Relaxed structures from a DFT study of the reaction Ga* + TiCl4(g) → [1 Ti in Ga's place, with 1 Cl adsorbed]* + GaCl3(g) at a top Ga atom (originally bonded to 3 O) on bare β-Ga2O3(010)

They can include metastable forms and reference structures, such as a clean host or a free molecule. Learned potentials proposed many of the starting structures, and made any amorphous part.

A slab (ClGa47O72Ti), relaxed in r2SCAN+rVV10 with the first 40 atoms held:
121
Lattice="11.595 0 0 -2.9132 11.8541 0 0 0 27.5" pbc="T T F"
O 1.456 0.069 6.014
O 7.253 0.069 6.014
O 1.499 3.641 6.036
O 7.296 3.641 6.036
O 4.134 3.983 6
O 9.931 3.983 6
O -1.263 7.878 6
O 4.535 7.878 6
O 1.372 8.219 6.035
O 7.17 8.219 6.035
O 1.416 11.791 6.014
O 7.213 11.791 6.014
Ga 1.415 1.8 6.404
Ga 7.213 1.8 6.404
Ga -0.049 4.481 6.366
Ga 5.748 4.481 6.366
Ga 2.92 7.38 6.366
Ga 8.718 7.38 6.366
Ga 1.456 10.06 6.404
Ga 7.253 10.06 6.404
Ga 4.34 0.983 7.488
Ga 10.137 0.983 7.488
Ga 3.006 4.064 7.471
Ga 8.803 4.064 7.471
Ga -0.135 7.796 7.471
Ga 5.663 7.796 7.471
Ga -1.469 10.877 7.488
Ga 4.329 10.877 7.488
O 0.099 5.854 7.574
O 5.896 5.854 7.574
O 2.772 6.006 7.574
O 8.57 6.006 7.574
O 0.068 2.008 7.723
O 5.866 2.008 7.723
O 2.818 2.07 7.684
O 8.616 2.07 7.684
O 0.053 9.79 7.684
O 5.85 9.79 7.684
O 2.803 9.852 7.722
O 8.6 9.852 7.722
O 9.996 4.076 9.043
O -1.338 7.763 9.048
O 4.466 7.79 9.029
O 4.292 0.028 9.113
O 10.085 0.012 9.093
O 1.58 3.877 9.108
O 4.208 4.08 9.051
O 1.274 7.971 9.094
O 7.117 7.978 9.14
O 4.36 11.846 9.105
O -1.41 11.85 9.105
Ga 1.331 1.902 9.241
O 7.351 3.873 9.174
Ga 0.034 4.912 9.182
Ga 5.812 4.948 9.217
Ga 8.645 6.911 9.216
Ga 2.84 6.961 9.174
Ga 1.516 9.963 9.209
Ga 7.1 1.893 9.274
Ga 7.342 9.954 9.251
Ga 3.025 4.047 10.534
Ga 8.851 4.019 10.524
Ga -0.165 7.794 10.531
Ga 5.62 7.875 10.525
Ga 10.112 1.026 10.597
O 0.093 9.774 10.641
O 5.9 9.78 10.594
Ga 4.336 10.747 10.578
Ga 4.3 1.014 10.662
O 0.135 1.887 10.729
O 2.771 2.081 10.662
O 8.554 2.083 10.692
O 0.008 5.888 10.705
O 2.819 5.945 10.671
O 5.888 5.994 10.715
O 2.706 9.938 10.681
O 8.57 10.021 10.725
Ga -1.409 10.877 10.655
O 5.924 1.854 10.802
O 8.575 5.906 10.753
O 4.289 4.066 12.021
O -1.434 7.864 12.025
O 4.389 7.96 12.02
O 1.522 3.885 12.107
O 10.019 3.901 12.095
O 1.352 7.94 12.07
O 4.476 11.754 12.131
O 10.041 0.083 12.225
Ga 1.471 9.912 12.197
O -1.345 11.839 12.245
O 1.284 11.844 12.205
Ga 1.385 1.911 12.302
Ga -0.024 4.928 12.321
Ga 2.894 6.894 12.282
O 7.196 8.198 12.32
Ga 7.046 1.844 12.373
O 7.116 3.791 12.37
Ga 5.763 5.115 12.37
Ga 8.609 6.924 12.364
Ga 7.657 10.079 12.384
Ga -0.097 7.703 13.338
Ga 10.225 1.486 13.405
Ga 2.973 4.144 13.354
Ga 8.663 4.102 13.406
Ga 5.635 7.989 13.433
O 2.993 2.323 13.626
O 0.076 9.515 13.618
O 2.776 10.002 13.598
Ga 4.251 1.007 13.76
O 0.235 2.012 13.775
O 8.614 2.225 13.764
O 8.624 5.83 13.802
O 2.866 5.87 13.772
O -0.039 5.985 13.782
O 5.774 6.231 13.787
Ga -1.294 10.733 13.753
Ti 4.127 11.009 13.766
O 8.639 10.138 13.921
O 6.077 1.079 13.965
O 5.492 9.772 13.975
Cl 0.022 11.827 15.376

A slab (ClGa47O72Ti), relaxed in r2SCAN+rVV10 with the first 40 atoms held:
121
Lattice="11.595 0 0 -2.9132 11.8541 0 0 0 27.5" pbc="T T F"
O 1.456 0.069 6.014
O 7.253 0.069 6.014
O 1.499 3.641 6.036
O 7.296 3.641 6.036
O 4.134 3.983 6
O 9.931 3.983 6
O -1.263 7.878 6
O 4.535 7.878 6
O 1.372 8.219 6.035
O 7.17 8.219 6.035
O 1.416 11.791 6.014
O 7.213 11.791 6.014
Ga 1.415 1.8 6.404
Ga 7.213 1.8 6.404
Ga -0.049 4.481 6.366
Ga 5.748 4.481 6.366
Ga 2.92 7.38 6.366
Ga 8.718 7.38 6.366
Ga 1.456 10.06 6.404
Ga 7.253 10.06 6.404
Ga 4.34 0.983 7.488
Ga 10.137 0.983 7.488
Ga 3.006 4.064 7.471
Ga 8.803 4.064 7.471
Ga -0.135 7.796 7.471
Ga 5.663 7.796 7.471
Ga -1.469 10.877 7.488
Ga 4.329 10.877 7.488
O 0.099 5.854 7.574
O 5.896 5.854 7.574
O 2.772 6.006 7.574
O 8.57 6.006 7.574
O 0.068 2.008 7.723
O 5.866 2.008 7.723
O 2.818 2.07 7.684
O 8.616 2.07 7.684
O 0.053 9.79 7.684
O 5.85 9.79 7.684
O 2.803 9.852 7.722
O 8.6 9.852 7.722
O 9.993 4.093 9.047
O 4.466 7.785 9.045
O 1.496 0 9.092
O 4.296 0.001 9.087
O 10.082 0.033 9.122
O 1.555 3.874 9.14
O 7.366 3.878 9.126
O 4.193 4.065 9.052
O -1.324 7.79 9.05
O 1.308 7.976 9.139
O 7.097 7.984 9.105
O 4.366 11.837 9.104
Ga 7.125 1.893 9.248
Ga 0.02 4.935 9.202
Ga 5.811 4.911 9.188
Ga 2.858 6.921 9.203
Ga 8.647 6.95 9.186
Ga 1.535 9.95 9.235
Ga 7.339 9.974 9.235
Ga 1.317 1.906 9.26
Ga 8.816 4.061 10.524
Ga -0.161 7.848 10.541
Ga 5.662 7.823 10.522
Ga 4.316 1.015 10.596
O 2.779 2.058 10.643
Ga 3.028 3.981 10.55
O 5.909 9.783 10.633
Ga 4.348 10.769 10.592
Ga -1.454 10.856 10.609
Ga 10.093 1.021 10.677
O 8.55 2.089 10.67
O 2.808 5.878 10.701
O 5.83 5.926 10.69
O 0.067 5.956 10.716
O 8.608 5.965 10.71
O 0.095 9.795 10.668
O 2.716 9.981 10.731
O 8.53 9.986 10.724
O 0.13 1.85 10.754
O 5.935 1.871 10.755
O 10.056 4.014 12.009
O 4.365 7.873 11.986
O 4.279 3.907 12.104
O -1.388 7.953 12.087
O 7.125 8.021 12.121
O 4.495 11.792 12.135
O 4.195 0.045 12.193
O 1.47 3.789 12.196
O 7.236 3.896 12.162
O 1.417 8.03 12.189
O -1.381 11.776 12.241
O 10.02 0.052 12.263
Ga 7.171 1.936 12.289
Ga 0.002 4.966 12.317
Ga 5.756 5.025 12.325
Ga 2.875 6.846 12.302
Ga 8.655 6.942 12.323
Ga 1.589 9.991 12.31
Ga 7.328 9.997 12.292
Ga 1.151 1.836 12.404
Ga 8.745 4.156 13.35
Ga 5.649 7.817 13.343
Ga 2.916 4.07 13.412
Ga -0.034 7.742 13.397
Ga -1.519 10.38 13.429
Ga 4.412 1.353 13.465
O 8.634 2.338 13.612
O 5.629 9.665 13.595
O 2.867 10.179 13.738
Ga 10.049 1.166 13.779
O 6.134 1.395 13.834
O 2.91 2.247 13.833
O 2.851 5.809 13.779
O 8.657 5.877 13.779
O -0.001 6.015 13.79
O 5.749 6.094 13.785
O 0.074 9.594 13.769
O 8.455 9.865 13.775
Ti 4.369 11.025 13.772
O 0.08 1.846 13.884
Cl 8.908 0.068 15.47
